Relaxed point defects in CaSrSeTe (R3m)

Each is one defect in a periodic cell, named by the atoms that it adds and removes. Nearby atoms may have rearranged, and its site needn't be the most stable one. Unless it was free, the lattice is the bulk crystal's, which may come from another functional.

One Se vacancy (Ca12Se11Sr12Te12, charge +2), relaxed in r2SCAN+rVV10:
47
Lattice="-8.8847 2.5648 -7.2869 -2.2212 -8.9768 -7.2869 -11.1059 1.2824 7.2869" pbc="T T T"
Sr -11.282 -3.74 -11.048
Te -11.074 -6.391 -9.197
Te -6.692 -6.406 -9.173
Te -8.895 -2.592 -9.174
Te -13.414 -2.547 -9.081
Ca -17.532 -5.267 -7.406
Ca -13.297 -5.139 -7.279
Ca -8.894 -5.135 -7.294
Ca -4.451 -5.13 -7.288
Ca -11.138 -1.313 -7.279
Ca -6.668 -1.288 -7.289
Ca -15.589 -1.305 -7.213
Se -8.896 -7.693 -5.663
Se -4.418 -7.674 -5.69
Se -11.111 -3.857 -5.663
Se -6.69 -3.862 -5.678
Se -13.341 -0.007 -5.656
Se -8.855 0.012 -5.691
Se -15.585 -3.869 -5.622
Sr -11.075 1.3 -3.965
Sr -11.104 -6.41 -3.854
Sr -6.707 -6.406 -3.878
Sr -13.302 -2.568 -3.869
Sr -8.901 -2.605 -3.878
Sr -4.492 -2.595 -3.927
Sr -15.538 1.306 -3.868
Sr -15.534 -6.416 -3.85
Sr -6.659 1.078 -3.759
Sr -17.602 -2.468 -3.727
Te -2.334 -1.349 -1.897
Te -11.086 -1.175 -1.905
Te -13.224 2.528 -1.901
Te -6.688 -1.367 -1.796
Te -15.469 -1.237 -1.781
Te -8.94 -5.163 -1.732
Te -13.284 -5.146 -1.743
Te -17.762 2.612 -1.744
Ca -0.237 -0.136 -0.152
Ca -11.108 -3.572 -0.119
Ca -13.274 0.031 0.039
Ca -8.878 0.029 0.009
Ca -4.484 -0.012 0.008
Se -13.302 -2.584 1.631
Se -15.553 1.313 1.631
Se -11.085 1.296 1.639
Se -8.922 -2.583 1.665
Sr -11.102 -1.267 3.436

One Se vacancy (Ca12Se11Sr12Te12, charge +1, atomic moments summing to 0.2 μB), relaxed in r2SCAN+rVV10:
47
Lattice="-8.8847 2.5648 -7.2869 -2.2212 -8.9768 -7.2869 -11.1059 1.2824 7.2869" pbc="T T T"
Sr -11.159 -3.812 -11.133
Te -11.094 -6.402 -9.157
Te -6.676 -6.41 -9.141
Te -13.354 -2.565 -9.119
Te -8.892 -2.577 -9.142
Ca -17.644 -5.205 -7.332
Ca -13.31 -5.136 -7.282
Ca -8.892 -5.134 -7.287
Ca -4.451 -5.131 -7.284
Ca -15.561 -1.289 -7.259
Ca -11.126 -1.302 -7.281
Ca -6.67 -1.289 -7.284
Se -8.893 -7.696 -5.657
Se -4.439 -7.685 -5.672
Se -11.112 -3.853 -5.658
Se -6.679 -3.856 -5.663
Se -13.337 -0.005 -5.657
Se -8.875 0 -5.672
Se -15.56 -3.86 -5.64
Sr -15.539 -6.415 -3.856
Sr -11.104 -6.411 -3.86
Sr -6.688 -6.409 -3.871
Sr -13.317 -2.568 -3.867
Sr -8.894 -2.588 -3.873
Sr -4.466 -2.578 -3.897
Sr -15.546 1.293 -3.866
Sr -11.096 1.289 -3.914
Sr -17.719 -2.536 -3.826
Sr -6.66 1.22 -3.844
Te -2.272 -1.312 -1.859
Te -11.1 -1.24 -1.863
Te -13.285 2.549 -1.862
Te -13.301 -5.144 -1.781
Te -8.917 -5.148 -1.772
Te -15.529 -1.271 -1.821
Te -6.68 -1.306 -1.83
Te -17.768 2.593 -1.778
Ca -0.131 -0.074 -0.062
Ca -11.109 -3.701 -0.046
Ca -13.309 0.01 0.019
Ca -8.883 0.019 0.005
Ca -4.47 -0.007 0.006
Se -13.317 -2.568 1.63
Se -8.902 -2.568 1.646
Se -15.547 1.293 1.629
Se -11.097 1.288 1.635
Sr -11.103 -1.273 3.431

One Te vacancy (Ca12Se12Sr12Te11, charge +2), relaxed in r2SCAN+rVV10:
47
Lattice="-8.8847 2.5648 -7.2869 -2.2212 -8.9768 -7.2869 -11.1059 1.2824 7.2869" pbc="T T T"
Sr -11.111 -3.715 -11.297
Te -6.764 -6.42 -9.114
Te -13.293 -2.633 -9.127
Te -8.946 -2.64 -9.114
Ca -17.758 -5.122 -7.306
Ca -11.116 -1.295 -7.295
Ca -13.478 -5.037 -7.132
Ca -8.736 -5.039 -7.126
Se -8.925 -7.671 -5.709
Se -11.11 -3.887 -5.709
Se -13.368 -0.019 -5.694
Se -4.427 -7.698 -5.638
Se -20.015 -3.856 -5.63
Se -15.588 -3.827 -5.621
Se -6.621 -3.818 -5.624
Se -8.884 0.023 -5.638
Sr -11.213 1.225 -4.026
Sr -6.557 1.219 -4.01
Sr -11.112 -6.411 -3.862
Sr -6.661 -6.412 -3.871
Sr -8.888 -2.554 -3.872
Sr -15.547 -6.413 -3.846
Sr -17.787 -2.57 -3.844
Sr -13.325 -2.556 -3.849
Sr -4.427 -2.551 -3.846
Sr -15.543 1.287 -3.849
Te -11.049 -1.189 -1.855
Te -13.223 2.574 -1.855
Te -13.332 -5.114 -1.829
Te -8.884 -5.122 -1.843
Te -15.546 -1.275 -1.838
Te -2.222 -1.277 -1.818
Te -6.711 -1.212 -1.842
Te -17.762 2.558 -1.829
Ca -13.322 -7.686 -0.003
Ca -6.679 -3.851 -0.011
Ca -15.555 -3.832 -0.02
Ca -11.099 -3.834 -0.018
Ca -17.764 -0.007 -0.019
Ca -13.311 0.013 -0.015
Ca -4.465 0.005 -0.009
Ca -8.884 -0.173 0.154
Se -13.318 -2.518 1.598
Se -15.508 1.275 1.598
Se -11.066 1.309 1.579
Se -8.892 -2.602 1.667
Sr -11.111 -1.272 3.441

One Te vacancy (Ca12Se12Sr12Te11, charge +1, atomic moments summing to 0.2 μB), relaxed in r2SCAN+rVV10:
47
Lattice="-8.8847 2.5648 -7.2869 -2.2212 -8.9768 -7.2869 -11.1059 1.2824 7.2869" pbc="T T T"
Sr -11.11 -3.846 -11.186
Te -6.717 -6.412 -9.123
Te -13.311 -2.595 -9.124
Te -8.914 -2.603 -9.12
Ca -17.765 -5.126 -7.291
Ca -11.11 -1.28 -7.289
Ca -13.38 -5.093 -7.231
Ca -8.833 -5.095 -7.228
Se -8.913 -7.675 -5.695
Se -4.438 -7.693 -5.655
Se -11.107 -3.873 -5.695
Se -19.998 -3.845 -5.651
Se -15.547 -3.841 -5.655
Se -6.662 -3.842 -5.656
Se -13.319 0.01 -5.658
Se -8.886 0.01 -5.655
Sr -15.552 -6.407 -3.865
Sr -11.111 -6.411 -3.863
Sr -6.666 -6.408 -3.876
Sr -17.769 -2.56 -3.871
Sr -13.322 -2.554 -3.865
Sr -8.888 -2.56 -3.877
Sr -4.444 -2.561 -3.864
Sr -15.54 1.289 -3.865
Sr -11.101 1.289 -3.91
Sr -6.671 1.286 -3.9
Te -13.333 -5.116 -1.837
Te -8.882 -5.122 -1.837
Te -15.548 -1.276 -1.836
Te -2.222 -1.276 -1.838
Te -11.079 -1.232 -1.842
Te -6.688 -1.246 -1.839
Te -17.765 2.558 -1.836
Te -13.272 2.571 -1.843
Ca -13.324 -7.687 -0.006
Ca -15.552 -3.841 -0.005
Ca -11.106 -3.839 -0.004
Ca -6.661 -3.84 -0.002
Ca -17.769 0 -0.003
Ca -13.332 0.002 0.006
Ca -4.448 0.003 -0.003
Ca -8.884 -0.059 0.057
Se -13.326 -2.569 1.634
Se -8.883 -2.56 1.632
Se -15.556 1.294 1.634
Se -11.085 1.298 1.594
Sr -11.108 -1.281 3.423

One Sr vacancy (Ca12Se12Sr11Te12, charge -2), relaxed in r2SCAN+rVV10:
47
Lattice="-8.8847 2.5648 -7.2869 -2.2212 -8.9768 -7.2869 -11.1059 1.2824 7.2869" pbc="T T T"
Sr -11.111 -3.837 -11.163
Te -11.105 -6.416 -9.141
Te -6.66 -6.407 -9.145
Te -13.343 -2.584 -9.139
Te -8.877 -2.568 -9.145
Ca -17.78 -5.118 -7.313
Ca -11.111 -1.298 -7.286
Ca -13.272 -5.166 -7.212
Ca -8.927 -5.158 -7.231
Se -8.807 -7.738 -5.736
Se -6.662 -3.851 -5.669
Se -11.103 -3.765 -5.737
Se -13.34 -0.012 -5.651
Se -4.443 -7.7 -5.643
Se -15.532 -3.854 -5.647
Se -19.988 -3.847 -5.635
Se -8.886 -0.004 -5.643
Sr -15.456 -6.414 -3.875
Sr -6.758 -6.423 -3.874
Sr -17.753 -2.559 -3.882
Sr -13.267 -2.636 -3.867
Sr -8.94 -2.648 -3.873
Sr -4.447 -2.573 -3.875
Sr -11.119 1.27 -3.882
Sr -6.654 1.269 -3.877
Sr -15.574 1.365 -3.867
Te -15.532 -1.275 -1.858
Te -6.685 -1.291 -1.855
Te -13.305 -5.145 -1.811
Te -8.894 -5.141 -1.81
Te -11.09 -1.276 -1.833
Te -2.229 -1.287 -1.835
Te -17.766 2.584 -1.809
Te -13.309 2.574 -1.833
Ca -13.304 -7.685 -0.024
Ca -15.523 -3.866 -0.019
Ca -11.102 -3.873 -0.027
Ca -6.685 -3.862 -0.008
Ca -17.77 0.025 -0.019
Ca -13.32 0 0.006
Ca -4.456 -0.001 0.002
Ca -8.884 0.055 0.076
Se -13.322 -2.564 1.643
Se -8.878 -2.549 1.642
Se -11.181 1.235 1.56
Se -15.543 1.279 1.644
Sr -11.06 -1.205 3.414

One Ca vacancy (Ca11Se12Sr12Te12, charge -1, atomic moments summing to 0.6 μB), relaxed in r2SCAN+rVV10:
47
Lattice="-8.8847 2.5648 -7.2869 -2.2212 -8.9768 -7.2869 -11.1059 1.2824 7.2869" pbc="T T T"
Sr -11.101 -3.916 -11.269
Te -11.111 -6.418 -9.134
Te -6.692 -6.427 -9.146
Te -8.907 -2.59 -9.144
Te -13.289 -2.543 -9.128
Ca -4.448 -5.189 -7.278
Ca -17.819 -5.122 -7.258
Ca -13.316 -5.125 -7.281
Ca -8.891 -5.138 -7.286
Ca -15.526 -1.273 -7.281
Ca -6.712 -1.263 -7.28
Ca -11.044 -1.272 -7.25
Se -8.909 -7.686 -5.653
Se -11.107 -3.879 -5.653
Se -6.672 -3.856 -5.667
Se -15.519 -3.839 -5.674
Se -13.323 -0.001 -5.661
Se -4.562 -7.634 -5.606
Se -19.859 -3.776 -5.601
Se -8.887 -0.141 -5.605
Sr -11.06 1.304 -3.961
Sr -6.717 1.314 -3.983
Sr -15.547 -6.396 -3.869
Sr -6.683 -6.401 -3.86
Sr -13.322 -2.578 -3.858
Sr -8.881 -2.594 -3.859
Sr -4.444 -2.569 -3.911
Sr -17.732 -2.548 -3.861
Sr -15.554 1.288 -3.855
Sr -11.134 -6.434 -3.83
Te -13.348 -5.17 -1.816
Te -8.883 -5.135 -1.815
Te -15.538 -1.284 -1.807
Te -11.095 -1.291 -1.827
Te -6.624 -1.266 -1.841
Te -2.178 -1.257 -1.81
Te -17.81 2.561 -1.818
Te -13.322 2.573 -1.829
Ca -11.118 -3.901 0.032
Ca -13.318 0.001 0.004
Ca -8.873 0.001 0.007
Ca -4.402 0.042 0.037
Se -13.322 -2.563 1.625
Se -8.859 -2.549 1.614
Se -15.54 1.28 1.624
Se -11.107 1.278 1.624
Sr -11.088 -1.294 3.421

One interstitial Sr atom (Ca12Se12Sr13Te12, charge +2), relaxed in r2SCAN+rVV10:
49
Lattice="-8.8847 2.5648 -7.2869 -2.2212 -8.9768 -7.2869 -11.1059 1.2824 7.2869" pbc="T T T"
Sr -11.039 -3.85 -11.196
Te -6.653 -6.336 -9.169
Te -13.316 -2.733 -9.166
Te -8.817 -2.588 -9.165
Te -11.073 -6.389 -9.116
Ca -17.792 -5.176 -7.317
Ca -13.329 -5.212 -7.26
Ca -8.898 -5.135 -7.286
Ca -22.142 -5.086 -7.231
Ca -15.963 -1.518 -7.203
Ca -10.704 -1.499 -7.144
Se -15.562 -3.882 -5.666
Se -6.692 -3.861 -5.694
Se -19.949 -3.819 -5.678
Se -8.927 -7.66 -5.639
Se -4.409 -7.633 -5.625
Se -11.1 -3.896 -5.639
Se -8.82 0.004 -5.626
Se -13.307 0.014 -5.376
Sr -4.449 -2.565 -4.182
Sr -11.185 -6.454 -3.878
Sr -15.56 -6.386 -3.913
Sr -6.709 -6.401 -3.866
Sr -8.9 -2.605 -3.865
Sr -17.739 -2.543 -3.883
Sr -6.636 1.348 -3.91
Sr -13.328 -2.615 -3.824
Sr -15.594 1.312 -3.826
Sr -11.041 1.324 -3.818
Te -8.99 -5.187 -1.892
Te -11.089 -1.283 -1.851
Te -6.804 -1.182 -1.881
Te -2.073 -1.194 -1.864
Te -13.355 -5.157 -1.835
Te -15.544 -1.275 -1.842
Te -17.81 2.558 -1.836
Te -13.323 2.583 -1.85
Sr -4.444 -2.563 -0.837
Ca -13.309 0.013 -0.06
Ca -15.52 -3.822 -0.028
Ca -11.161 -3.838 -0.03
Ca -17.737 0.017 -0.027
Ca -8.959 0.044 0.026
Ca -4.429 0.463 0.142
Se -13.309 -2.564 1.595
Se -8.925 -2.554 1.621
Se -15.541 1.303 1.594
Se -11.146 1.262 1.625
Sr -11.093 -1.301 3.374

One interstitial Ca atom (Ca13Se12Sr12Te12, charge +2), relaxed in r2SCAN+rVV10:
49
Lattice="-8.8847 2.5648 -7.2869 -2.2212 -8.9768 -7.2869 -11.1059 1.2824 7.2869" pbc="T T T"
Sr -11.051 -3.849 -11.185
Te -6.662 -6.354 -9.156
Te -8.835 -2.586 -9.155
Te -11.088 -6.398 -9.121
Te -13.314 -2.669 -9.128
Ca -17.789 -5.164 -7.31
Ca -13.33 -5.203 -7.257
Ca -8.903 -5.136 -7.286
Ca -22.148 -5.09 -7.234
Ca -15.909 -1.488 -7.177
Ca -10.751 -1.475 -7.136
Se -15.561 -3.885 -5.655
Se -6.69 -3.859 -5.695
Se -19.96 -3.825 -5.671
Se -8.922 -7.66 -5.634
Se -4.413 -7.636 -5.623
Se -11.098 -3.892 -5.632
Se -8.822 0.002 -5.622
Se -13.318 0.005 -5.535
Sr -4.442 -2.561 -4.194
Sr -15.561 -6.395 -3.9
Sr -11.167 -6.445 -3.869
Sr -6.697 -6.391 -3.86
Sr -17.754 -2.551 -3.873
Sr -8.885 -2.599 -3.859
Sr -6.641 1.336 -3.899
Sr -13.326 -2.606 -3.84
Sr -15.586 1.31 -3.842
Sr -11.058 1.314 -3.842
Te -8.962 -5.172 -1.875
Te -11.088 -1.283 -1.86
Te -13.323 2.586 -1.861
Te -13.352 -5.153 -1.836
Te -15.536 -1.269 -1.849
Te -6.748 -1.215 -1.84
Te -2.131 -1.225 -1.834
Te -17.804 2.559 -1.837
Ca -4.44 -2.562 -0.905
Ca -13.302 0.018 -0.061
Ca -15.526 -3.831 -0.035
Ca -11.148 -3.842 -0.024
Ca -17.747 0.016 -0.033
Ca -8.952 0.039 0.03
Ca -4.435 0.41 0.146
Se -13.307 -2.566 1.59
Se -8.927 -2.552 1.632
Se -15.542 1.306 1.59
Se -11.141 1.265 1.631
Sr -11.102 -1.297 3.388

Se in place of one Sr atom (Ca12Se13Sr11Te12, charge +2), relaxed in r2SCAN+rVV10:
48
Lattice="-8.8847 2.5648 -7.2869 -2.2212 -8.9768 -7.2869 -11.1059 1.2824 7.2869" pbc="T T T"
Sr -11.095 -3.843 -11.136
Te -11.081 -6.402 -9.118
Te -6.6 -6.408 -9.118
Te -13.395 -2.591 -9.105
Te -8.85 -2.514 -9.113
Ca -11.105 -1.285 -7.302
Ca -17.715 -5.162 -7.217
Ca -13.281 -5.159 -7.233
Ca -8.916 -5.152 -7.233
Ca -4.557 -5.064 -7.192
Ca -6.66 -1.421 -7.19
Ca -15.436 -1.22 -7.185
Ca -8.939 2.532 -7.219
Se -4.406 -7.666 -5.702
Se -19.996 -3.853 -5.715
Se -15.56 -3.817 -5.684
Se -13.274 0.03 -5.658
Se -8.839 0.012 -5.704
Se -8.889 -7.692 -5.633
Se -11.101 -3.854 -5.638
Se -6.69 -3.868 -5.603
Sr -15.584 -6.458 -3.949
Sr -6.645 -6.481 -3.918
Sr -17.779 -2.573 -3.878
Sr -13.283 -2.524 -3.93
Sr -8.932 -2.521 -3.919
Sr -15.49 1.293 -3.927
Sr -11.075 1.297 -3.854
Sr -4.45 -2.574 -3.831
Sr -6.651 1.284 -3.85
Se -11.119 -6.424 -3.393
Te -13.11 -5.272 -2.044
Te -9.121 -5.272 -2.039
Te -17.786 2.817 -2.044
Te -2.198 -1.272 -1.855
Te -15.549 -1.287 -1.844
Te -11.102 -1.285 -1.821
Te -6.715 -1.334 -1.82
Te -13.325 2.565 -1.82
Ca -13.316 0.003 -0.01
Ca -4.444 0.002 -0.017
Ca -11.102 -3.791 0.068
Ca -8.885 0.047 0.052
Se -13.367 -2.604 1.578
Se -8.862 -2.596 1.603
Se -15.598 1.261 1.58
Se -11.087 1.289 1.678
Sr -11.162 -1.296 3.337

Se in place of one Sr atom (Ca12Se13Sr11Te12, charge -2), relaxed in r2SCAN+rVV10:
48
Lattice="-8.8847 2.5648 -7.2869 -2.2212 -8.9768 -7.2869 -11.1059 1.2824 7.2869" pbc="T T T"
Sr -11.117 -3.872 -11.128
Te -6.548 -6.485 -9.219
Te -11.08 -6.465 -9.123
Te -13.333 -2.602 -9.102
Te -8.88 -2.579 -9.137
Ca -8.693 -5.323 -7.362
Ca -11.129 -1.109 -7.368
Ca -17.782 -5.151 -7.277
Ca -15.56 -1.309 -7.276
Ca -8.862 2.536 -7.252
Ca -4.432 -5.158 -7.244
Ca -6.712 -1.26 -7.245
Ca -13.182 -5.188 -7.067
Se -10.726 -3.693 -6.269
Se -8.77 -7.771 -5.737
Se -4.451 -7.729 -5.62
Se -19.993 -3.876 -5.603
Se -6.646 -3.899 -5.641
Se -15.56 -3.831 -5.637
Se -13.331 -0.001 -5.638
Se -8.917 -0.024 -5.611
Se -11.733 -4.812 -4.319
Sr -15.338 -6.399 -3.938
Sr -9.051 -2.783 -3.873
Sr -17.776 -2.577 -3.876
Sr -4.453 -2.598 -3.864
Sr -6.651 1.224 -3.867
Sr -6.743 -6.449 -3.824
Sr -13.427 -2.504 -3.773
Sr -11.114 1.263 -3.831
Sr -15.583 1.382 -3.822
Te -6.709 -1.342 -1.871
Te -2.216 -1.23 -1.889
Te -15.626 -1.271 -1.785
Te -11.103 -1.303 -1.82
Te -17.785 2.575 -1.782
Te -13.288 2.552 -1.774
Te -13.335 -5.166 -1.699
Te -8.858 -5.18 -1.734
Ca -11.081 -3.886 0.01
Ca -13.352 -0.048 0.016
Ca -4.452 -0.035 -0.009
Ca -8.871 0.008 0.072
Se -11.196 1.102 1.521
Se -13.324 -2.607 1.667
Se -8.86 -2.568 1.667
Se -15.535 1.256 1.667
Sr -11.052 -1.246 3.422

Se in place of one Sr atom (Ca12Se13Sr11Te12, charge -4), relaxed in r2SCAN+rVV10:
48
Lattice="-8.8847 2.5648 -7.2869 -2.2212 -8.9768 -7.2869 -11.1059 1.2824 7.2869" pbc="T T T"
Sr -11.105 -3.846 -11.121
Te -11.112 -6.415 -9.173
Te -6.692 -6.396 -9.118
Te -13.315 -2.586 -9.097
Te -8.884 -2.601 -9.119
Ca -11.094 -1.108 -7.37
Ca -4.459 -5.191 -7.272
Ca -17.77 -5.132 -7.307
Ca -15.532 -1.276 -7.27
Ca -6.724 -1.27 -7.273
Ca -13.053 -5.31 -6.897
Ca -9.177 -5.308 -6.861
Se -8.343 -7.957 -5.739
Se -11.065 -3.264 -5.74
Se -4.36 -7.722 -5.632
Se -6.681 -3.859 -5.618
Se -19.969 -3.836 -5.635
Se -15.52 -3.841 -5.623
Se -13.331 -0.006 -5.637
Se -8.869 0.077 -5.632
Se -11.138 -6.448 -5.157
Sr -15.5 -6.38 -3.881
Sr -17.785 -2.575 -3.886
Sr -4.46 -2.578 -3.851
Sr -6.695 -6.436 -3.809
Sr -13.246 -2.608 -3.844
Sr -8.921 -2.587 -3.813
Sr -11.127 1.269 -3.85
Sr -6.664 1.28 -3.835
Sr -15.542 1.373 -3.843
Te -15.635 -1.334 -1.883
Te -2.142 -1.243 -1.918
Te -13.328 -5.122 -1.787
Te -8.868 -5.122 -1.758
Te -6.675 -1.264 -1.81
Te -11.083 -1.247 -1.768
Te -17.757 2.556 -1.785
Te -13.28 2.561 -1.763
Ca -13.529 -0.118 -0.082
Ca -4.277 -0.083 -0.085
Ca -13.256 -7.657 -0.009
Ca -11.108 -3.851 -0.022
Ca -8.894 0.312 0.375
Se -11.666 0.961 1.545
Se -13.383 -2.639 1.654
Se -8.861 -2.546 1.662
Se -15.643 1.267 1.654
Sr -11.048 -1.254 3.405

Se in place of one Sr atom (Ca12Se13Sr11Te12, charge -1, atomic moments summing to 0.6 μB), loosely relaxed in r2SCAN+rVV10:
48
Lattice="-8.8847 2.5648 -7.2869 -2.2212 -8.9768 -7.2869 -11.1059 1.2824 7.2869" pbc="T T T"
Sr -11.103 -3.861 -11.14
Te -6.575 -6.431 -9.174
Te -11.087 -6.429 -9.112
Te -13.32 -2.596 -9.108
Te -8.883 -2.587 -9.1
Ca -8.797 -5.24 -7.29
Ca -17.79 -5.124 -7.312
Ca -11.118 -1.186 -7.336
Ca -13.299 -5.187 -7.173
Ca -4.48 -5.093 -7.245
Ca -8.819 2.451 -7.222
Se -10.94 -3.743 -5.877
Se -8.772 -7.742 -5.737
Se -4.4 -7.697 -5.672
Se -6.639 -3.857 -5.653
Se -15.579 -3.824 -5.671
Se -13.316 0.008 -5.656
Se -19.979 -3.862 -5.615
Se -8.884 -0.043 -5.612
Se -12.086 -5.295 -4.093
Sr -15.402 -6.396 -3.957
Sr -6.729 -6.428 -3.852
Sr -17.768 -2.563 -3.876
Sr -4.415 -2.581 -3.864
Sr -13.356 -2.544 -3.901
Sr -11.096 1.275 -3.852
Sr -6.629 1.258 -3.858
Sr -15.572 1.38 -3.861
Sr -8.875 -2.651 -3.83
Te -15.559 -1.289 -1.857
Te -11.1 -1.325 -1.857
Te -2.188 -1.24 -1.868
Te -8.884 -5.151 -1.805
Te -6.648 -1.298 -1.848
Te -17.767 2.575 -1.81
Te -13.299 2.556 -1.817
Te -13.292 -5.195 -1.679
Ca -11.007 -3.852 0.039
Ca -6.679 -3.865 -0.015
Ca -13.354 -0.053 -0.025
Ca -17.763 0.025 0
Ca -4.422 -0.001 -0.003
Ca -8.847 0.023 0.056
Se -11.195 1.114 1.496
Se -13.308 -2.61 1.626
Se -15.522 1.268 1.645
Se -8.852 -2.556 1.654
Sr -11.043 -1.25 3.426

Se in place of one Sr atom (Ca12Se13Sr11Te12, charge -3, atomic moments summing to 0.6 μB), relaxed in r2SCAN+rVV10:
48
Lattice="-8.8847 2.5648 -7.2869 -2.2212 -8.9768 -7.2869 -11.1059 1.2824 7.2869" pbc="T T T"
Sr -11.088 -3.831 -11.134
Te -11.102 -6.408 -9.179
Te -6.699 -6.382 -9.1
Te -13.297 -2.584 -9.078
Te -8.876 -2.605 -9.102
Ca -4.446 -5.167 -7.268
Ca -17.761 -5.123 -7.302
Ca -15.54 -1.282 -7.27
Ca -6.699 -1.271 -7.265
Ca -11.074 -1.167 -7.311
Ca -9.108 -5.263 -7.004
Ca -13.134 -5.249 -7.025
Se -8.456 -7.83 -5.715
Se -11.024 -3.431 -5.713
Se -4.372 -7.704 -5.619
Se -19.963 -3.834 -5.635
Se -15.51 -3.845 -5.62
Se -6.66 -3.847 -5.616
Se -13.329 -0.001 -5.627
Se -8.862 0.058 -5.617
Se -11.446 -6.676 -5.166
Sr -17.779 -2.569 -3.885
Sr -11.118 1.276 -3.855
Sr -15.51 -6.371 -3.831
Sr -6.668 -6.414 -3.805
Sr -13.237 -2.616 -3.843
Sr -8.893 -2.578 -3.81
Sr -4.435 -2.566 -3.84
Sr -6.645 1.286 -3.847
Sr -15.549 1.395 -3.844
Te -15.613 -1.319 -1.89
Te -2.163 -1.256 -1.863
Te -13.321 -5.117 -1.778
Te -8.873 -5.128 -1.786
Te -6.66 -1.256 -1.8
Te -11.079 -1.247 -1.778
Te -17.748 2.562 -1.766
Te -13.276 2.569 -1.776
Ca -13.508 -0.103 -0.084
Ca -13.262 -7.659 -0.001
Ca -11.096 -3.852 -0.018
Ca -4.316 -0.036 -0.029
Ca -8.878 0.195 0.229
Se -11.635 1.001 1.567
Se -13.356 -2.605 1.658
Se -8.862 -2.536 1.662
Se -15.605 1.272 1.661
Sr -11.038 -1.246 3.444

Se in place of one Ca atom (Ca11Se13Sr12Te12, charge +2), loosely relaxed in r2SCAN+rVV10:
48
Lattice="-8.8847 2.5648 -7.2869 -2.2212 -8.9768 -7.2869 -11.1059 1.2824 7.2869" pbc="T T T"
Sr -11.112 -3.872 -11.179
Te -11.134 -6.422 -9.117
Te -6.673 -6.413 -9.129
Te -8.895 -2.56 -9.126
Te -13.293 -2.518 -9.125
Ca -13.34 -5.13 -7.292
Ca -8.913 -5.14 -7.29
Ca -17.734 -5.083 -7.213
Ca -4.529 -5.118 -7.224
Ca -11.082 -1.344 -7.218
Ca -6.712 -1.344 -7.217
Se -4.442 -7.705 -5.701
Se -20.019 -3.852 -5.712
Se -13.335 0.009 -5.666
Se -8.903 -0.012 -5.678
Se -8.913 -7.704 -5.622
Se -11.14 -3.861 -5.62
Se -6.696 -3.863 -5.632
Se -15.53 -3.836 -5.627
Sr -15.6 -6.398 -3.92
Sr -11.082 -6.396 -3.915
Sr -17.781 -2.564 -3.855
Sr -4.49 -2.584 -3.924
Sr -13.343 -2.501 -3.921
Sr -15.515 1.258 -3.909
Sr -11.101 1.284 -3.887
Sr -6.702 1.296 -3.899
Sr -6.678 -6.41 -3.834
Sr -8.898 -2.571 -3.836
Te -8.908 -5.14 -1.816
Te -15.564 -1.28 -1.83
Te -11.152 -1.339 -1.828
Te -6.617 -1.267 -1.84
Te -13.391 2.561 -1.829
Te -13.329 -5.329 -1.627
Te -2.043 -1.169 -1.629
Te -17.961 2.677 -1.629
Ca -6.662 -3.839 -0.017
Ca -13.339 -0.002 0.017
Ca -8.901 -0.003 -0.005
Ca -11.046 -3.828 0.081
Ca -4.496 0.058 0.06
Se -13.351 -2.555 1.641
Se -15.558 1.268 1.639
Se -8.87 -2.542 1.662
Se -11.117 1.285 1.667
Sr -11.124 -1.319 3.37
Se -11.112 1.314 7.004

Se in place of one Ca atom (Ca11Se13Sr12Te12, charge -2), relaxed in r2SCAN+rVV10:
48
Lattice="-8.8847 2.5648 -7.2869 -2.2212 -8.9768 -7.2869 -11.1059 1.2824 7.2869" pbc="T T T"
Se -10.176 -6.502 -13.29
Sr -11.115 -4.023 -11.393
Te -6.7 -6.391 -9.161
Te -13.326 -2.629 -9.184
Te -8.939 -2.622 -9.19
Te -11.126 -6.422 -9.114
Ca -11.132 -1.289 -7.362
Ca -17.925 -5.179 -7.309
Ca -4.459 -5.164 -7.307
Ca -13.356 -5.144 -7.299
Ca -8.919 -5.128 -7.297
Ca -15.555 -1.357 -7.296
Ca -6.748 -1.226 -7.321
Se -8.936 -7.684 -5.702
Se -4.72 -7.563 -5.654
Se -15.554 -3.869 -5.666
Se -11.142 -3.879 -5.688
Se -6.702 -3.824 -5.696
Se -19.681 -3.387 -5.723
Se -13.333 -0.017 -5.705
Se -8.983 -0.251 -5.648
Sr -11.026 1.393 -4.07
Sr -6.755 -6.382 -3.871
Sr -13.324 -2.568 -3.89
Sr -8.928 -2.633 -3.874
Sr -4.442 -2.598 -3.891
Sr -15.519 1.294 -3.928
Sr -15.54 -6.434 -3.827
Sr -11.17 -6.439 -3.85
Sr -17.65 -2.486 -3.787
Sr -6.665 1.155 -3.791
Te -17.751 2.5 -1.978
Te -13.344 -5.104 -1.857
Te -2.25 -1.3 -1.869
Te -11.117 -1.147 -1.923
Te -13.332 2.574 -1.858
Te -8.93 -5.135 -1.846
Te -6.697 -1.371 -1.807
Te -15.514 -1.242 -1.804
Ca -11.168 -3.674 -0.145
Ca -13.339 0.043 0.004
Ca -8.901 0.004 0.006
Ca -4.418 0.003 -0.034
Se -13.356 -2.551 1.579
Se -8.883 -2.559 1.588
Se -15.561 1.277 1.625
Se -11.14 1.269 1.612
Sr -11.143 -1.298 3.427
